Relaxed structures: Fd-3m MgCu2(110) on Imma MgB7(010)

3 cells of MgCu2(110) on 2 of MgB7(010), with [1-1-2] along [001]; the film is strained by −0.9% and −4.8% in the plane and +2.8% along its normal. The learned potential PET-MAD placed the film on the substrate, for up to three pairs of terminations. DFT then relaxed up to 6 Å on each side of the interface, with the rest of the substrate held and the rest of the film rigid, and the same atoms of each slab alone.

The interface (224 B, 60 Cu and 62 Mg atoms), relaxed in r2SCAN+rVV10:
346
Lattice="0 8.0925 0 -11.909 0 0 0 0 48" pbc="T T F"
Mg -7.411 1.989 7.414
Mg -1.456 1.989 7.414
Mg -5.974 5.217 7.885
Mg -0.02 5.217 7.885
B -5.965 7.854 8.327
B -0.011 7.854 8.327
B -8.909 4.261 8.398
B -2.955 4.261 8.398
B -11.88 3.065 8.64
B -5.925 3.065 8.64
B -8.952 0.984 8.785
B -2.997 0.984 8.785
B -11.883 1.389 9.086
B -5.928 1.389 9.086
B -8.94 2.672 9.088
B -2.985 2.672 9.088
B -7.411 0.346 9.182
B -1.456 0.346 9.182
B -10.451 0.353 9.178
B -4.497 0.353 9.178
B -10.388 3.699 9.183
B -7.455 3.698 9.213
B -4.434 3.699 9.183
B -1.501 3.698 9.213
B -9.858 5.392 9.376
B -7.998 5.39 9.386
B -3.904 5.392 9.376
B -2.043 5.39 9.386
B -10.96 6.776 9.4
B -6.895 6.773 9.407
B -5.006 6.776 9.4
B -0.94 6.773 9.407
B -10.977 1.325 10.671
B -6.882 1.327 10.682
B -5.022 1.325 10.671
B -0.928 1.327 10.682
B -9.859 2.719 10.683
B -7.999 2.719 10.701
B -3.904 2.719 10.683
B -2.045 2.719 10.701
B -10.394 4.409 10.845
B -4.439 4.409 10.845
B -10.438 7.732 10.846
B -4.483 7.732 10.846
B -7.463 4.406 10.861
B -1.508 4.406 10.861
B -8.93 5.47 10.898
B -2.976 5.47 10.898
B -5.954 6.676 10.912
B 0.001 6.676 10.912
B -7.427 7.734 10.852
B -1.473 7.734 10.852
B -11.907 4.97 11.531
B -5.953 4.97 11.531
B -8.931 7.168 11.536
B -2.977 7.168 11.536
B -11.908 0.204 11.748
B -5.953 0.204 11.748
B -8.932 3.841 11.749
B -2.978 3.841 11.749
Mg -8.932 1.097 12.614
Mg -2.977 1.097 12.614
Mg -5.955 2.95 12.614
Mg 0 2.95 12.614
Mg -10.42 6.069 12.614
Mg -7.443 6.069 12.614
Mg -4.466 6.069 12.614
Mg -1.489 6.069 12.614
B -5.955 0.198 13.485
B 0 0.198 13.485
B -8.932 3.848 13.485
B -2.977 3.848 13.485
B -5.955 4.98 13.742
B 0 4.98 13.742
B -8.932 7.159 13.742
B -2.977 7.159 13.742
B -10.403 4.408 14.404
B -7.461 4.408 14.404
B -4.448 4.408 14.404
B -1.506 4.408 14.404
B -8.932 5.473 14.357
B -2.977 5.473 14.357
B -5.955 6.666 14.357
B 0 6.666 14.357
B -10.438 7.731 14.404
B -7.426 7.731 14.404
B -4.483 7.731 14.404
B -1.471 7.731 14.404
B -10.982 1.322 14.552
B -6.881 1.322 14.552
B -5.027 1.322 14.552
B -0.927 1.322 14.552
B -9.859 2.724 14.552
B -8.005 2.724 14.552
B -3.904 2.724 14.552
B -2.05 2.724 14.552
B -9.859 5.368 15.885
B -8.005 5.368 15.885
B -3.904 5.368 15.885
B -2.05 5.368 15.885
B -10.982 6.771 15.885
B -6.881 6.771 15.885
B -5.027 6.771 15.885
B -0.927 6.771 15.885
B -10.438 0.361 16.033
B -7.426 0.361 16.033
B -4.483 0.361 16.033
B -1.471 0.361 16.033
B -10.403 3.685 16.033
B -7.461 3.685 16.033
B -4.448 3.685 16.033
B -1.506 3.685 16.033
B -5.955 1.427 16.079
B 0 1.427 16.079
B -8.932 2.619 16.079
B -2.977 2.619 16.079
B -8.932 0.934 16.695
B -2.977 0.934 16.695
B -5.955 3.113 16.695
B 0 3.113 16.695
B -8.932 4.244 16.951
B -2.977 4.244 16.951
B -5.955 7.894 16.951
B 0 7.894 16.951
Mg -10.42 2.023 17.822
Mg -7.443 2.023 17.822
Mg -4.466 2.023 17.822
Mg -1.489 2.023 17.822
Mg -5.955 5.143 17.822
Mg 0 5.143 17.822
Mg -8.932 6.996 17.822
Mg -2.977 6.996 17.822
B -8.932 4.244 18.693
B -2.977 4.244 18.693
B -5.955 7.894 18.693
B 0 7.894 18.693
B -8.932 0.934 18.95
B -2.977 0.934 18.95
B -5.955 3.113 18.95
B 0 3.113 18.95
B -10.438 0.361 19.612
B -7.426 0.361 19.612
B -4.484 0.361 19.612
B -1.471 0.361 19.612
B -5.955 1.427 19.565
B 0 1.427 19.565
B -8.932 2.619 19.565
B -2.977 2.619 19.565
B -10.403 3.685 19.612
B -7.461 3.685 19.612
B -4.448 3.685 19.612
B -1.506 3.685 19.612
B -9.859 5.368 19.76
B -8.005 5.368 19.76
B -3.904 5.368 19.76
B -2.05 5.368 19.76
B -10.982 6.771 19.76
B -6.881 6.771 19.76
B -5.027 6.771 19.76
B -0.927 6.771 19.76
B -10.982 1.322 21.093
B -6.881 1.322 21.093
B -5.027 1.322 21.093
B -0.927 1.322 21.093
B -9.859 2.724 21.093
B -8.005 2.724 21.093
B -3.904 2.724 21.093
B -2.05 2.724 21.093
B -10.403 4.408 21.241
B -7.461 4.408 21.241
B -4.448 4.408 21.241
B -1.506 4.408 21.241
B -10.438 7.731 21.241
B -7.426 7.731 21.241
B -4.483 7.731 21.241
B -1.471 7.731 21.241
B -8.932 5.473 21.287
B -2.977 5.473 21.287
B -5.955 6.666 21.287
B 0 6.666 21.287
B -5.955 4.98 21.903
B 0 4.98 21.903
B -8.932 7.159 21.903
B -2.977 7.159 21.903
B -5.955 0.198 22.159
B 0 0.198 22.159
B -8.932 3.848 22.159
B -2.977 3.848 22.159
Mg -8.932 1.097 23.03
Mg -2.977 1.097 23.03
Mg -5.955 2.95 23.03
Mg 0 2.95 23.03
Mg -10.42 6.069 23.03
Mg -7.443 6.069 23.03
Mg -4.466 6.069 23.03
Mg -1.489 6.069 23.03
B -5.951 0.221 23.901
B -0.004 0.217 23.928
B -8.933 3.833 23.894
B -2.975 3.812 23.927
B -5.948 4.978 24.137
B -0.002 4.975 24.149
B -8.933 7.167 24.139
B -2.97 7.154 24.169
B -8.933 5.46 24.724
B -10.407 4.398 24.795
B -7.45 4.409 24.798
B -4.458 4.388 24.834
B -1.495 4.376 24.828
B -2.969 5.439 24.758
B -5.952 6.68 24.75
B 0.001 6.679 24.757
B -10.437 7.745 24.816
B -7.425 7.747 24.81
B -4.484 7.739 24.809
B -1.466 7.736 24.847
B -10.985 1.323 25.032
B -6.881 1.334 24.98
B -5.03 1.333 24.988
B -9.867 2.719 24.988
B -7.992 2.732 24.974
B -3.913 2.712 25.029
B -2.042 2.7 25.036
B -0.923 1.315 25.056
B -3.939 5.348 26.246
B -9.864 5.361 26.219
B -7.971 5.378 26.223
B -2.018 5.33 26.252
B -10.962 6.767 26.256
B -6.89 6.772 26.261
B -5.036 6.761 26.26
B -0.915 6.756 26.284
B -4.5 0.365 26.44
B -10.438 0.366 26.503
B -7.419 0.377 26.465
B -1.441 0.354 26.545
B -5.995 1.414 26.54
B -8.887 2.653 26.487
B -10.386 3.689 26.453
B -7.441 3.698 26.456
B -4.463 3.689 26.54
B -1.501 3.664 26.516
B -11.893 1.379 26.646
B -2.995 2.643 26.581
B -8.912 1.022 27.084
B -2.967 0.978 27.138
B -6.007 3.072 27.143
B -11.877 3.007 27.195
B -8.882 4.35 27.288
B -5.963 7.86 27.314
B -3.007 4.309 27.383
B -11.86 7.803 27.407
Mg -3.017 6.881 27.665
Mg -8.941 6.958 27.796
Mg -11.837 5.131 28.006
Mg -4.741 1.627 28.403
Mg -9.75 2.722 28.488
Mg -1.883 2.516 28.651
Cu -5.253 4.035 28.966
Mg -7.847 4.729 29.528
Cu -3.001 4.875 29.473
Cu -11.08 7.614 29.46
Cu -8.877 0.738 29.631
Cu -6.949 2.295 29.629
Mg -6.336 7.472 29.668
Cu -1.182 6.406 29.803
Mg -3.256 8.022 30.105
Mg -11.558 2.132 30.179
Cu -8.981 6.833 30.803
Cu -1.054 4.242 30.867
Cu -4.885 5.504 30.875
Cu -5.078 1.591 30.989
Cu -8.949 2.703 31.014
Cu -0.889 0.159 31.161
Mg -3.447 3.468 32.007
Mg -11.336 6.102 32.016
Mg -6.48 3.582 32.142
Cu -6.958 6.202 32.086
Mg -7.428 0.785 32.174
Cu -8.923 4.829 32.19
Mg -2.5 6.197 32.244
Cu -4.978 7.574 32.185
Mg -10.366 0.73 32.303
Cu -1.061 2.227 32.296
Cu -10.919 3.496 32.303
Cu -3.002 0.844 32.425
Cu -0.997 4.257 33.445
Cu -4.976 5.529 33.419
Cu -8.922 6.866 33.429
Cu -0.975 0.163 33.53
Cu -5.024 1.534 33.456
Cu -8.925 2.842 33.484
Cu -8.938 0.826 34.727
Mg -11.42 2.162 34.727
Cu -6.954 2.176 34.727
Mg -2.487 2.188 34.727
Cu -4.968 3.524 34.727
Mg -10.426 4.886 34.727
Mg -7.45 4.859 34.727
Cu -2.985 4.873 34.727
Cu -0.999 6.221 34.727
Cu -10.924 7.571 34.727
Mg -6.456 7.583 34.727
Mg -3.481 7.556 34.727
Cu -1.002 0.159 35.965
Cu -4.963 1.497 35.964
Cu -8.941 2.856 35.965
Cu -0.994 4.194 35.964
Cu -4.972 5.554 35.965
Cu -8.933 6.892 35.964
Mg -10.423 0.836 37.192
Mg -7.451 0.815 37.194
Cu -2.983 0.827 37.211
Cu -0.998 2.177 37.216
Cu -10.922 3.525 37.211
Mg -6.453 3.533 37.192
Mg -3.482 3.513 37.194
Cu -8.937 4.874 37.216
Mg -11.421 6.21 37.194
Cu -6.953 6.222 37.211
Mg -2.484 6.231 37.192
Cu -4.968 7.572 37.216
Cu -0.991 0.132 38.452
Cu -4.972 1.525 38.453
Cu -8.93 2.829 38.452
Cu -1.003 4.222 38.453
Cu -4.961 5.527 38.452
Cu -8.942 6.92 38.453
Mg -11.368 2.128 39.709
Cu -6.952 2.175 39.722
Mg -2.529 2.224 39.707
Mg -7.399 4.825 39.709
Mg -10.469 4.921 39.707
Cu -2.982 4.872 39.722
Mg -3.429 7.523 39.709
Cu -10.921 7.57 39.722
Mg -6.499 7.619 39.707
Cu -8.938 0.828 39.766
Cu -4.968 3.525 39.766
Cu -0.998 6.223 39.766
Cu -1.079 0.327 40.826
Cu -4.879 1.331 40.825
Cu -9.018 3.025 40.826
Cu -0.909 4.028 40.825
Cu -5.048 5.722 40.826
Cu -8.848 6.726 40.825

The strained slab of Fd-3m MgCu2(110) alone (60 Cu and 30 Mg atoms), relaxed in r2SCAN+rVV10:
90
Lattice="0 8.0925 0 -11.909 0 0 0 0 25.6" pbc="T T F"
Cu -8.863 0.898 7.272
Mg -11.301 2.176 7.271
Mg -2.455 2.317 7.271
Cu -4.893 3.595 7.272
Mg -7.331 4.873 7.271
Mg -10.394 5.015 7.271
Cu -0.923 6.293 7.272
Mg -3.362 7.571 7.271
Mg -6.425 7.713 7.271
Cu -6.878 2.246 7.362
Cu -2.908 4.944 7.362
Cu -10.848 7.641 7.362
Cu -0.978 0.277 8.369
Cu -4.839 1.518 8.37
Cu -8.917 2.975 8.369
Cu -0.869 4.216 8.37
Cu -4.947 5.672 8.369
Cu -8.809 6.913 8.37
Cu -2.908 0.897 9.747
Cu -0.923 2.246 9.739
Cu -10.847 3.595 9.747
Cu -8.862 4.944 9.739
Cu -6.877 6.293 9.747
Cu -4.892 7.641 9.739
Mg -10.345 0.907 9.765
Mg -7.379 0.888 9.765
Mg -6.375 3.605 9.765
Mg -3.409 3.585 9.765
Mg -11.348 6.283 9.765
Mg -2.406 6.303 9.765
Cu -0.913 0.213 10.95
Cu -4.901 1.581 10.95
Cu -8.852 2.911 10.95
Cu -0.932 4.279 10.95
Cu -4.883 5.608 10.95
Cu -8.871 6.976 10.951
Cu -8.861 0.897 12.228
Mg -11.342 2.232 12.227
Cu -6.877 2.247 12.228
Mg -2.409 2.259 12.227
Cu -4.891 3.595 12.228
Mg -7.373 4.93 12.227
Cu -2.907 4.944 12.228
Mg -10.348 4.957 12.227
Cu -0.921 6.292 12.228
Cu -10.847 7.642 12.228
Mg -3.403 7.627 12.227
Mg -6.379 7.654 12.227
Cu -0.924 0.23 13.466
Cu -4.886 1.567 13.465
Cu -8.864 2.927 13.466
Cu -0.916 4.265 13.465
Cu -4.894 5.624 13.466
Cu -8.856 6.963 13.465
Mg -10.345 0.907 14.693
Mg -7.374 0.886 14.695
Cu -2.905 0.898 14.712
Cu -0.92 2.248 14.717
Cu -10.845 3.596 14.712
Mg -6.376 3.604 14.693
Mg -3.404 3.583 14.695
Cu -8.86 4.945 14.717
Mg -11.344 6.281 14.695
Cu -6.875 6.293 14.712
Mg -2.406 6.302 14.693
Cu -4.89 7.643 14.717
Cu -0.914 0.203 15.952
Cu -4.895 1.595 15.953
Cu -8.853 2.9 15.952
Cu -0.925 4.293 15.953
Cu -4.883 5.598 15.952
Cu -8.865 6.99 15.953
Mg -11.291 2.198 17.21
Cu -6.874 2.246 17.223
Mg -2.452 2.294 17.208
Mg -7.321 4.896 17.21
Cu -2.905 4.943 17.223
Mg -10.391 4.992 17.208
Cu -10.844 7.641 17.223
Mg -3.352 7.593 17.21
Mg -6.421 7.689 17.208
Cu -8.86 0.899 17.267
Cu -4.89 3.596 17.267
Cu -0.921 6.294 17.267
Cu -1.001 0.398 18.326
Cu -4.801 1.402 18.326
Cu -8.94 3.095 18.326
Cu -0.831 4.099 18.326
Cu -4.971 5.793 18.326
Cu -8.771 6.797 18.326
